Relaxed surfaces of Ni5SiO7 (R3m)

Miller indices refer to the conventional cell with roughly a = 5.8 Å, c = 49.6 Å. A slab's termination, or an adsorbate's site, needn't be the most stable one. Unless it was free, the lattice is the bulk crystal's, which may come from another functional.

A (10-11) slab (60 Ni, 84 O and 12 Si atoms, net moment 12.2 μB), relaxed in r2SCAN+U with the first 68 atoms held:
156
Lattice="5.8348 0 0 -2.9174 16.6321 0 0 0 29.0612" pbc="T T F"
Ni 1.494 2.158 11.309
Ni 4.341 2.158 11.309
O 0 10.643 11.312
O -1.367 15.386 11.622
O 1.367 15.386 11.622
Ni 2.917 7.026 11.692
O 2.917 3.575 11.811
O 0 3.393 12.05
Ni -1.441 11.933 12.017
Ni 1.441 11.933 12.017
Ni 0 0 12.395
O 1.533 8.39 12.431
O 4.302 8.39 12.431
O 2.917 13.215 12.743
Ni 1.454 4.718 12.759
Ni 4.38 4.718 12.759
O 0 13.024 12.993
Ni 0 9.501 13.085
Ni 2.917 9.604 13.111
O 1.547 1.209 13.17
O 4.288 1.209 13.17
O 2.917 5.989 13.479
Ni -1.423 14.482 13.481
Ni 1.423 14.482 13.481
O 0 5.856 13.708
Ni 0 2.42 13.883
O -1.3 11.025 13.905
O 1.3 11.025 13.905
Si 2.917 0.79 14.008
Ni 1.469 7.28 14.188
Ni 4.366 7.28 14.188
O 0 15.768 14.176
O 2.917 15.658 14.294
Si 0 12.132 14.547
Ni 2.917 12.192 14.561
O 1.269 3.864 14.652
O 4.566 3.864 14.652
O 2.917 8.633 14.816
O 0 8.56 14.91
O -1.26 13.245 15.165
O 1.26 13.245 15.165
Si 0 4.99 15.273
Ni 2.917 4.975 15.28
O 2.917 1.45 15.531
O 0 1.35 15.644
Ni -1.49 9.763 15.652
Ni 1.49 9.763 15.652
Si 2.917 16.347 15.811
O 1.273 6.079 15.901
O 4.562 6.079 15.901
Ni 0 14.731 15.934
O 0 11.253 16.145
Ni 1.424 2.669 16.336
Ni 4.411 2.669 16.336
O 2.917 11.155 16.339
O -1.551 15.897 16.649
O 1.551 15.897 16.649
Ni 0 7.538 16.719
O 0 4.087 16.838
Ni -1.476 12.444 17.044
Ni 1.476 12.444 17.044
O 2.917 3.905 17.077
Ni 2.917 0.511 17.422
O -1.384 8.902 17.458
O 1.384 8.902 17.458
Ni 1.463 5.23 17.786
Ni 4.372 5.23 17.786
O 0 13.727 17.77
O 2.929 3.168 7.112
Ni 1.386 11.547 7.241
O 1.601 7.907 7.362
O 4.299 7.851 7.378
Ni 0.021 8.699 7.699
Ni 1.537 4.26 7.772
Ni 4.316 4.267 7.772
O 0.08 12.82 7.755
Ni 0 16.374 7.868
O 2.87 12.578 7.972
O 1.34 0.684 8.148
Ni 2.974 8.993 8.051
O 4.509 0.657 8.155
O 0.012 5.334 8.391
Ni -1.446 13.819 8.475
Ni 1.467 13.92 8.596
Ni 2.925 2.068 8.742
O 2.924 5.392 8.712
O 1.643 10.547 8.879
Si 0.014 0.238 8.994
Ni 1.452 6.805 9.042
O -1.661 10.508 8.959
Ni 4.409 6.794 9.06
O 2.958 15.195 9.079
O -0.015 15.114 9.33
Ni -0.041 11.608 9.505
Si 2.952 11.586 9.514
O 1.651 3.372 9.64
O 4.194 3.374 9.641
O 0.013 8.16 9.645
O 2.91 8.049 9.901
O -1.655 12.743 10.146
Ni 0.005 4.492 10.242
O 1.662 12.722 10.176
Si 2.92 4.515 10.278
O 0.004 0.902 10.517
O 2.919 0.846 10.593
Ni -1.416 9.243 10.577
Ni 1.409 9.232 10.586
Si -0.002 15.863 10.837
O 1.642 5.579 10.886
O 4.199 5.579 10.888
Ni 2.926 14.194 10.912
O 2.899 10.755 11.173
O 2.894 13.506 18.017
Ni 2.914 10.051 18.096
O 1.389 1.739 18.157
O 4.468 1.74 18.152
Ni 0.001 10.126 18.165
O 0.005 6.517 18.539
Ni -1.498 15.001 18.509
Ni 1.499 15.005 18.511
O 2.92 6.355 18.78
Ni 2.933 2.89 18.851
O -1.627 11.505 18.948
O 1.58 11.485 18.892
Si 0.009 1.323 18.982
Ni 1.463 7.781 19.218
Ni 4.378 7.79 19.221
O 0.016 16.161 19.221
O 2.918 16.318 19.154
Ni -0.047 12.747 19.618
Si 2.964 12.721 19.616
O 1.61 4.387 19.666
O 4.243 4.393 19.656
O -0.026 9.145 19.945
O -1.666 13.807 20.15
O 2.946 9.077 20.18
O 1.643 13.745 20.205
Ni 0.009 5.554 20.31
O 0.02 2.089 20.433
Si 2.925 5.397 20.389
O 2.977 1.794 20.605
Ni 1.431 10.378 20.604
Ni -1.419 10.465 20.712
Si 2.963 0.09 20.831
O 1.653 6.532 20.971
O 4.198 6.527 20.971
Ni 3.004 15.51 21.003
Ni 1.551 3.021 21.149
O 2.868 11.74 21.117
Ni 4.349 3.061 21.151
O 0.069 11.581 21.366
Ni 2.93 7.786 21.611
O 1.372 16.286 21.598
O -1.297 16.408 21.614
O 2.936 4.288 21.761
Ni 1.409 12.802 21.862

A (10-11) slab (60 Ni, 84 O and 12 Si atoms, net moment 11.9 μB), relaxed in r2SCAN+U with the first 65 atoms held:
156
Lattice="5.8348 0 0 -2.9174 16.6321 0 0 0 28.8551" pbc="T T F"
Ni 1.494 2.158 11.309
Ni 4.341 2.158 11.309
O 0 10.643 11.312
O -1.367 15.386 11.622
O 1.367 15.386 11.622
Ni 2.917 7.026 11.692
O 2.917 3.575 11.811
O 0 3.393 12.05
Ni -1.441 11.933 12.017
Ni 1.441 11.933 12.017
Ni 0 0 12.395
O 1.533 8.39 12.431
O 4.302 8.39 12.431
O 2.917 13.215 12.743
Ni 1.454 4.718 12.759
Ni 4.38 4.718 12.759
O 0 13.024 12.993
Ni 0 9.501 13.085
Ni 2.917 9.604 13.111
O 1.547 1.209 13.17
O 4.288 1.209 13.17
O 2.917 5.989 13.479
Ni -1.423 14.482 13.481
Ni 1.423 14.482 13.481
O 0 5.856 13.708
Ni 0 2.42 13.883
O -1.3 11.025 13.905
O 1.3 11.025 13.905
Si 2.917 0.79 14.008
Ni 1.469 7.28 14.188
Ni 4.366 7.28 14.188
O 0 15.768 14.176
O 2.917 15.658 14.294
Si 0 12.132 14.547
Ni 2.917 12.192 14.561
O 1.269 3.864 14.652
O 4.566 3.864 14.652
O 2.917 8.633 14.816
O 0 8.56 14.91
O -1.26 13.245 15.165
O 1.26 13.245 15.165
Si 0 4.99 15.273
Ni 2.917 4.975 15.28
O 2.917 1.45 15.531
O 0 1.35 15.644
Ni -1.49 9.763 15.652
Ni 1.49 9.763 15.652
Si 2.917 16.347 15.811
O 1.273 6.079 15.901
O 4.562 6.079 15.901
Ni 0 14.731 15.934
O 0 11.253 16.145
Ni 1.424 2.669 16.336
Ni 4.411 2.669 16.336
O 2.917 11.155 16.339
O -1.551 15.897 16.649
O 1.551 15.897 16.649
Ni 0 7.538 16.719
O 0 4.087 16.838
Ni -1.476 12.444 17.044
Ni 1.476 12.444 17.044
O 2.917 3.905 17.077
Ni 2.917 0.511 17.422
O -1.384 8.902 17.458
O 1.384 8.902 17.458
O 2.917 3.157 7.109
Ni -1.216 11.287 7.172
Ni 1.228 11.298 7.173
O 1.566 7.861 7.342
O 4.27 7.86 7.341
Ni 0 8.7 7.605
O -0.001 12.767 7.733
Ni 1.529 4.253 7.771
Ni 4.307 4.251 7.77
O 2.917 12.514 7.918
Ni 0.001 16.383 7.857
Ni 2.918 8.944 8.023
O 1.327 0.659 8.134
O 4.508 0.661 8.136
O 0 5.33 8.384
Ni -1.466 13.889 8.53
Ni 1.465 13.89 8.532
Ni 2.917 2.061 8.743
O 2.918 5.391 8.698
O -1.643 10.546 8.932
O 1.644 10.546 8.932
Si 0.001 0.24 8.987
Ni 1.434 6.787 9.042
Ni 4.401 6.787 9.042
O 2.918 15.185 9.068
O -0.001 15.096 9.317
Si 2.918 11.599 9.537
O 1.647 3.372 9.635
O 4.188 3.371 9.635
O 0 8.168 9.59
Ni 0 11.631 9.586
O 2.918 8.058 9.876
O -1.662 12.751 10.141
O 1.663 12.751 10.142
Ni 0 4.487 10.246
Si 2.917 4.513 10.278
O 0.001 0.897 10.504
O 2.917 0.837 10.573
Ni -1.403 9.213 10.584
Ni 1.403 9.213 10.584
Si 0 15.859 10.839
O 1.64 5.585 10.87
O 4.195 5.584 10.87
Ni 2.918 14.207 10.932
O 2.918 10.766 11.138
O 0.005 13.706 17.737
Ni 1.469 5.234 17.782
Ni 4.366 5.236 17.781
O 2.919 13.479 18.007
O 4.46 1.742 18.149
Ni 2.912 10.08 18.106
O 1.375 1.741 18.15
Ni 0 10.154 18.18
O 0.006 6.519 18.529
Ni -1.497 14.963 18.499
Ni 1.505 14.951 18.512
O 2.917 6.356 18.765
Ni 2.918 2.884 18.852
O -1.562 11.479 18.853
O 1.553 11.461 18.866
Si 0 1.301 18.986
O 2.918 16.304 19.147
Ni 1.465 7.796 19.205
Ni 4.373 7.796 19.207
O 0.008 16.153 19.181
O 1.599 4.393 19.654
O 4.233 4.391 19.65
Si 2.946 12.752 19.686
Ni 0.001 12.768 19.766
O -0.076 9.157 19.966
O 2.931 9.082 20.164
O -1.652 13.824 20.154
O 1.681 13.78 20.181
Ni 0 5.563 20.304
O 0 2.086 20.43
Si 2.917 5.4 20.384
O 2.921 1.782 20.6
Ni -1.44 10.432 20.598
Ni 1.415 10.485 20.652
Si 2.923 0.073 20.777
O 1.65 6.544 20.954
O 4.188 6.524 20.965
O 2.988 11.626 21.004
Ni 2.927 15.391 20.989
Ni 1.52 3.036 21.141
Ni 4.316 3.04 21.142
O -0.103 11.471 21.25
O -1.354 16.341 21.531
O 1.363 16.33 21.528
Ni 2.931 7.8 21.591
O 2.915 4.286 21.748

A (01-18) slab (60 Ni, 84 O and 12 Si atoms, net moment 10 μB), relaxed in r2SCAN+U with the first 56 atoms held:
156
Lattice="5.8348 0 0 0 21.3391 0 0 0 25.7345" pbc="T T F"
O 1.26 13.795 10.8
O 4.575 13.795 10.8
Ni 1.454 3.081 10.908
Ni 4.38 3.081 10.908
O 2.917 7.47 11.227
O 0 7.588 11.212
Ni 2.917 18.148 11.234
O 1.269 1.139 11.644
O 4.566 1.139 11.644
Ni 1.476 11.9 11.564
Ni 4.359 11.9 11.564
Ni 2.917 5.468 11.785
O 2.917 16.117 11.889
O 0 16.278 11.884
Ni 1.424 20.443 11.991
Ni 4.411 20.443 11.991
O 2.917 3.471 12.316
O 1.617 9.924 12.258
O 4.218 9.924 12.258
O 0 3.215 12.384
Ni 0 14.303 12.395
Ni 1.427 7.796 12.602
Ni 4.407 7.796 12.602
O 1.37 18.456 12.638
O 4.465 18.456 12.638
Si 0 1.496 12.88
Ni 2.917 1.481 12.873
Si 0 17.568 12.934
O 2.917 11.983 13.026
O 0 12.295 12.984
O 1.533 5.911 13.272
O 4.302 5.911 13.272
O 0 21.091 13.348
Si 2.917 15.533 13.449
O 2.917 20.793 13.388
Ni 0 10.286 13.547
Si 2.917 10.254 13.494
Ni 1.469 3.884 13.73
Ni 4.366 3.884 13.73
O 1.551 14.622 13.725
O 4.284 14.622 13.725
O 2.917 8.502 14.004
Ni 2.917 18.809 13.997
O 1.273 1.823 14.093
O 4.562 1.823 14.093
O 0 8.295 14.072
Ni 1.494 12.669 14.401
Ni 4.341 12.669 14.401
Ni 0 6.235 14.519
O 2.917 16.807 14.487
O 0 16.958 14.478
Ni 2.917 6.289 14.61
O 1.657 10.605 14.718
O 4.178 10.605 14.718
Ni 1.463 21.229 14.826
Ni 4.372 21.229 14.826
Ni 4.362 6.097 7.232
O 0 10.5 7.377
O 2.92 10.711 7.352
O 4.226 4.24 7.744
Ni 1.264 14.932 7.719
Ni 4.572 14.932 7.719
Ni 5.82 20.885 7.702
O 1.595 4.144 7.806
O 2.927 19.508 7.95
Ni 0.003 8.739 7.952
O 0.005 19.042 8.025
Ni 1.452 2.284 8.199
Ni 4.414 2.305 8.174
O 5.752 6.774 8.316
O 1.292 13.128 8.405
O 4.544 13.129 8.406
O 2.926 6.338 8.453
Ni 1.488 11.029 8.487
Ni 4.347 11.029 8.49
Ni 2.919 17.723 8.506
O 2.918 15.713 8.607
O 1.55 0.329 8.664
O 4.27 0.347 8.661
Si 2.863 4.634 8.902
Ni 0.035 4.695 8.941
Si 2.914 20.723 8.973
O 0 15.233 9.159
O 1.407 9.088 9.337
O 4.425 9.111 9.345
O 5.832 2.578 9.537
O 2.939 2.878 9.47
Si 0 13.347 9.577
Ni 2.918 13.408 9.568
Si 0.001 18.636 9.569
Ni 1.457 7.074 9.748
Ni 4.371 7.07 9.826
O 1.395 17.753 9.873
O 4.442 17.753 9.873
Ni 5.83 0.642 10.111
O 2.915 11.482 10.134
O 0.001 11.656 10.103
O 1.642 5.001 10.181
O 4.185 4.969 10.166
Ni 1.435 15.822 10.493
Ni 4.4 15.822 10.493
Ni 2.916 9.464 10.593
O 5.834 19.967 10.573
O 2.917 20.192 10.557
Ni 0.002 9.499 10.675
O 2.926 4.301 15.144
Ni 0.004 14.919 15.109
O 5.818 4.191 15.206
Ni 1.444 8.675 15.455
Ni 4.369 8.692 15.456
O 1.633 19.331 15.557
O 4.171 19.345 15.573
Ni 0.051 2.275 15.661
O 5.832 12.899 15.772
O 2.909 13.141 15.84
Ni 4.338 17.243 15.866
O 1.477 6.692 15.989
Ni 1.465 17.241 15.955
O 4.56 6.725 16.195
O 2.951 0.098 16.34
O 5.776 0.387 16.297
Ni 2.901 11.194 16.403
O 4.321 15.324 16.415
Ni 1.477 4.752 16.516
Ni 4.319 4.781 16.482
O 1.506 15.329 16.456
Ni 0.025 19.536 16.825
Si 2.859 19.629 16.849
O 5.791 8.751 16.86
O 2.891 9.115 16.871
Si 2.922 14.475 16.853
O 2.885 17.925 17.234
Si 5.83 12.29 17.366
O 5.737 17.461 17.388
O 1.172 2.597 17.548
Ni 1.446 0.632 17.572
Ni 2.839 7.029 17.573
O 1.297 11.309 17.623
O 4.506 11.339 17.624
Ni 4.344 0.504 17.741
Si 5.683 7.107 17.689
O 5.823 5.331 17.842
Ni 5.815 15.327 17.79
O 2.93 4.967 17.856
O 1.599 20.12 17.945
O 4.214 19.92 18.014
Ni 1.339 9.446 18.086
Ni 4.406 9.494 18.11
O 0.025 13.571 18.336
O 2.983 14.353 18.425
O 4.32 2.252 18.48
Ni 2.731 3.234 18.46
Ni 5.599 3.597 18.492
Ni 4.305 18.013 18.48
O 1.215 7.537 18.57
O 4.417 7.598 18.654

A (01-18) slab (60 Ni, 84 O and 12 Si atoms, net moment 13 μB), relaxed in r2SCAN+U with the first 56 atoms held:
156
Lattice="5.8348 0 0 0 21.3391 0 0 0 25.7345" pbc="T T F"
Ni 1.441 8.709 10.908
Ni 4.394 8.709 10.908
O 1.649 19.288 10.988
O 4.186 19.288 10.988
Ni 0 2.277 11.129
O 0 12.926 11.234
O 2.917 13.087 11.228
Ni 1.494 17.252 11.335
Ni 4.341 17.252 11.335
O 1.3 6.733 11.602
O 4.535 6.733 11.602
O 2.917 0.024 11.728
O 0 0.281 11.66
Ni 2.917 11.112 11.739
Ni 1.49 4.605 11.947
Ni 4.345 4.605 11.947
O 1.547 15.266 11.982
O 4.288 15.266 11.982
Ni 0 19.629 12.217
Si 2.917 19.645 12.224
O 2.917 9.104 12.328
Si 2.917 14.377 12.278
O 0 8.792 12.37
O 1.384 2.72 12.616
O 4.451 2.72 12.616
O 0 17.602 12.733
O 2.917 17.9 12.692
Si 0 7.063 12.839
Si 0 12.342 12.793
Ni 2.917 7.095 12.891
Ni 1.448 0.693 13.074
Ni 4.386 0.693 13.074
O 1.367 11.431 13.069
O 4.468 11.431 13.069
O 0 5.311 13.348
Ni 0 15.618 13.341
O 2.917 5.105 13.416
O 1.645 19.971 13.437
O 4.19 19.971 13.437
Ni 1.423 9.478 13.746
Ni 4.412 9.478 13.746
O 0 13.617 13.831
O 2.917 13.767 13.822
Ni 2.917 3.044 13.864
Ni 0 3.098 13.954
O 1.26 7.414 14.063
O 4.575 7.414 14.063
Ni 1.454 18.038 14.171
Ni 4.38 18.038 14.171
O 2.917 1.088 14.49
O 0 1.206 14.475
Ni 2.917 11.766 14.497
Ni 1.476 5.519 14.826
Ni 4.359 5.519 14.826
O 1.269 16.097 14.906
O 4.566 16.097 14.906
O 1.311 0.93 7.163
O 4.525 0.932 7.162
Ni 1.493 11.866 7.222
O 2.868 15.581 7.3
Ni 2.903 5.249 7.434
O 5.823 16.306 7.384
Ni 1.37 20.401 7.641
Ni 4.464 20.402 7.64
O 1.622 9.957 7.72
O 4.208 9.827 7.785
O 0.004 3.17 7.923
O 2.916 3.479 7.859
Ni 0.005 14.558 7.927
Ni 1.454 8.05 8.114
Ni 4.353 7.983 8.141
O 1.32 18.529 8.094
O 4.513 18.531 8.094
Si 0 1.471 8.187
Ni 2.918 1.461 8.221
O 0.083 12.44 8.328
Si 5.834 17.599 8.366
O 4.299 6.109 8.498
O 1.532 6.175 8.459
O 2.921 12.013 8.466
Si 2.967 10.339 8.869
Ni 5.797 10.38 8.903
Si 2.91 15.444 8.882
O 2.917 20.741 8.854
O 5.834 21.051 8.903
Ni 1.447 3.713 9.137
Ni 4.391 3.727 9.129
O 1.512 14.582 9.282
O 4.321 14.577 9.252
Ni 2.917 18.71 9.332
O 1.303 1.763 9.537
O 4.533 1.768 9.534
O 0.002 8.269 9.471
O 2.894 8.433 9.476
Ni 4.361 12.68 9.772
Ni 0.004 6.214 9.883
Ni 1.488 12.677 9.852
O 2.922 16.753 9.897
Ni 2.906 6.325 9.964
O 0 16.974 9.955
O 1.668 10.575 10.143
O 4.184 10.607 10.163
Ni 1.473 21.216 10.279
Ni 4.361 21.218 10.278
O 0.002 4.326 10.543
O 2.912 4.476 10.5
Ni 5.831 14.989 10.602
Ni 2.927 20.413 15.05
O 2.916 9.705 15.172
O 0.001 9.924 15.151
Ni 1.439 14.079 15.22
Ni 4.396 14.079 15.221
O 1.585 3.586 15.504
O 4.215 3.566 15.515
Ni 0.004 7.917 15.616
O 2.919 18.42 15.621
O 0.004 18.181 15.685
Ni 1.455 1.459 15.855
Ni 4.39 1.466 15.91
O 1.392 12.134 15.852
O 4.441 12.133 15.852
Si 5.834 11.259 16.148
Si 0.001 16.516 16.146
Ni 2.919 16.472 16.142
O 5.834 5.973 16.18
O 2.893 5.654 16.273
O 0 14.628 16.546
O 1.581 20.916 16.526
O 4.279 20.942 16.553
Ni 5.797 3.869 16.823
Si 2.917 9.171 16.754
Si 2.979 3.938 16.854
O 1.552 8.217 17.057
O 4.29 8.23 17.053
O 2.917 14.148 17.115
Ni 1.455 18.795 17.148
Ni 2.916 12.166 17.226
Ni 4.391 18.795 17.162
O 2.903 2.207 17.262
O 1.301 16.704 17.322
O 4.537 16.706 17.323
O 0.064 1.81 17.376
Ni 1.372 6.252 17.589
Ni 4.424 6.274 17.564
O 5.832 10.829 17.691
Ni 0.019 21.131 17.665
O 2.911 10.377 17.786
O 4.241 4.396 17.936
Ni 2.918 21.047 17.892
O 1.614 4.291 17.98
Ni 1.259 14.915 18.004
Ni 4.576 14.917 18.004
Ni 0.006 9.022 18.055
O 2.91 19.263 18.337
O 0.018 19.379 18.282
Ni 1.441 2.427 18.483

A (01-18) slab (60 Ni, 84 O and 12 Si atoms, net moment 13.1 μB), relaxed in r2SCAN+U with the first 59 atoms held:
156
Lattice="5.8348 0 0 0 21.3391 0 0 0 26.7158" pbc="T T F"
O 2.917 7.47 11.227
O 0 7.588 11.212
Ni 2.917 18.148 11.234
O 1.269 1.139 11.644
O 4.566 1.139 11.644
Ni 1.476 11.9 11.564
Ni 4.359 11.9 11.564
Ni 2.917 5.468 11.785
O 2.917 16.117 11.889
O 0 16.278 11.884
Ni 1.424 20.443 11.991
Ni 4.411 20.443 11.991
O 2.917 3.471 12.316
O 1.617 9.924 12.258
O 4.218 9.924 12.258
O 0 3.215 12.384
Ni 0 14.303 12.395
Ni 1.427 7.796 12.602
Ni 4.407 7.796 12.602
O 1.37 18.456 12.638
O 4.465 18.456 12.638
Si 0 1.496 12.88
Ni 2.917 1.481 12.873
Si 0 17.568 12.934
O 2.917 11.983 13.026
O 0 12.295 12.984
O 1.533 5.911 13.272
O 4.302 5.911 13.272
O 0 21.091 13.348
Si 2.917 15.533 13.449
O 2.917 20.793 13.388
Ni 0 10.286 13.547
Si 2.917 10.254 13.494
Ni 1.469 3.884 13.73
Ni 4.366 3.884 13.73
O 1.551 14.622 13.725
O 4.284 14.622 13.725
O 2.917 8.502 14.004
Ni 2.917 18.809 13.997
O 1.273 1.823 14.093
O 4.562 1.823 14.093
O 0 8.295 14.072
Ni 1.494 12.669 14.401
Ni 4.341 12.669 14.401
Ni 0 6.235 14.519
O 2.917 16.807 14.487
O 0 16.958 14.478
Ni 2.917 6.289 14.61
O 1.657 10.605 14.718
O 4.178 10.605 14.718
Ni 1.463 21.229 14.826
Ni 4.372 21.229 14.826
O 0 4.279 15.145
O 2.917 4.397 15.131
Ni 0 14.957 15.153
Ni 1.441 8.709 15.482
Ni 4.394 8.709 15.482
O 1.649 19.288 15.562
O 4.186 19.288 15.562
Ni 1.24 5.895 7.11
Ni 4.595 5.895 7.11
O 0 10.567 7.433
O 1.6 4.101 7.784
O 4.235 4.101 7.784
Ni 0 8.823 7.949
O 2.917 19.357 8.032
Ni 1.543 2.16 8.291
Ni 4.292 2.16 8.291
O 2.917 6.237 8.26
O 0 6.768 8.28
O 1.279 13.083 8.443
O 4.555 13.083 8.443
Ni 2.917 17.488 8.503
O 1.596 0.303 8.729
O 4.239 0.303 8.729
Ni 1.356 11.154 8.704
Ni 4.479 11.154 8.704
Si 2.917 4.603 8.924
Ni 0 4.558 9.039
Si 2.917 20.649 8.974
O 2.917 15.646 9.14
O 0 15.347 9.201
O 1.436 9.024 9.31
O 4.399 9.024 9.31
Si 0 13.688 9.382
O 0 2.566 9.498
O 2.917 2.892 9.514
Ni 2.917 13.56 9.48
Ni 1.464 7.098 9.816
Ni 4.37 7.098 9.816
O 1.394 17.807 9.825
O 4.441 17.807 9.825
Ni 0 0.572 10.008
Si 0 18.495 10.039
O 1.654 4.999 10.145
O 4.181 4.999 10.145
O 2.917 11.446 10.058
O 0 11.385 10.247
Ni 1.458 15.769 10.45
Ni 4.376 15.769 10.45
Ni 2.917 9.487 10.583
O 0 19.981 10.574
O 2.917 20.128 10.597
Ni 0 9.48 10.674
O 1.257 13.768 10.776
O 4.578 13.768 10.776
Ni 1.453 3.064 10.967
Ni 4.382 3.064 10.967
Ni 0 2.252 15.705
O 0 12.937 15.759
O 2.917 13.081 15.775
Ni 1.497 17.228 15.935
Ni 4.337 17.228 15.935
O 0 0.328 16.203
O 1.312 6.718 16.158
O 4.523 6.718 16.158
Ni 2.917 11.137 16.298
O 2.917 0.061 16.356
Ni 1.461 4.646 16.512
Ni 4.374 4.646 16.512
O 1.545 15.263 16.503
O 4.29 15.263 16.503
Si 2.917 14.38 16.848
O 2.917 9.058 16.852
Ni 0 19.401 16.888
Si 2.917 19.516 16.903
O 0 8.788 17.013
O 2.917 17.797 17.125
O 1.322 2.782 17.233
O 4.512 2.782 17.233
O 0 17.403 17.176
Si 0 12.421 17.357
Si 0 7.119 17.463
Ni 2.917 7.1 17.468
O 1.332 11.43 17.603
O 4.503 11.43 17.603
Ni 1.395 0.455 17.685
Ni 4.439 0.455 17.685
O 0 5.324 17.83
Ni 0 15.469 17.818
O 1.602 19.915 17.95
O 4.233 19.915 17.95
Ni 2.917 2.925 18.131
O 2.917 4.93 18.315
Ni 1.512 9.536 18.314
Ni 4.323 9.536 18.314
O 0 13.644 18.366
O 2.917 13.874 18.35
O 1.304 7.34 18.631
O 4.53 7.34 18.631
Ni 0 2.809 18.656
Ni 2.917 12.057 18.824
O 0 1.013 18.954
Ni 1.316 5.522 19.333
Ni 4.519 5.522 19.333
O 2.917 10.197 19.43
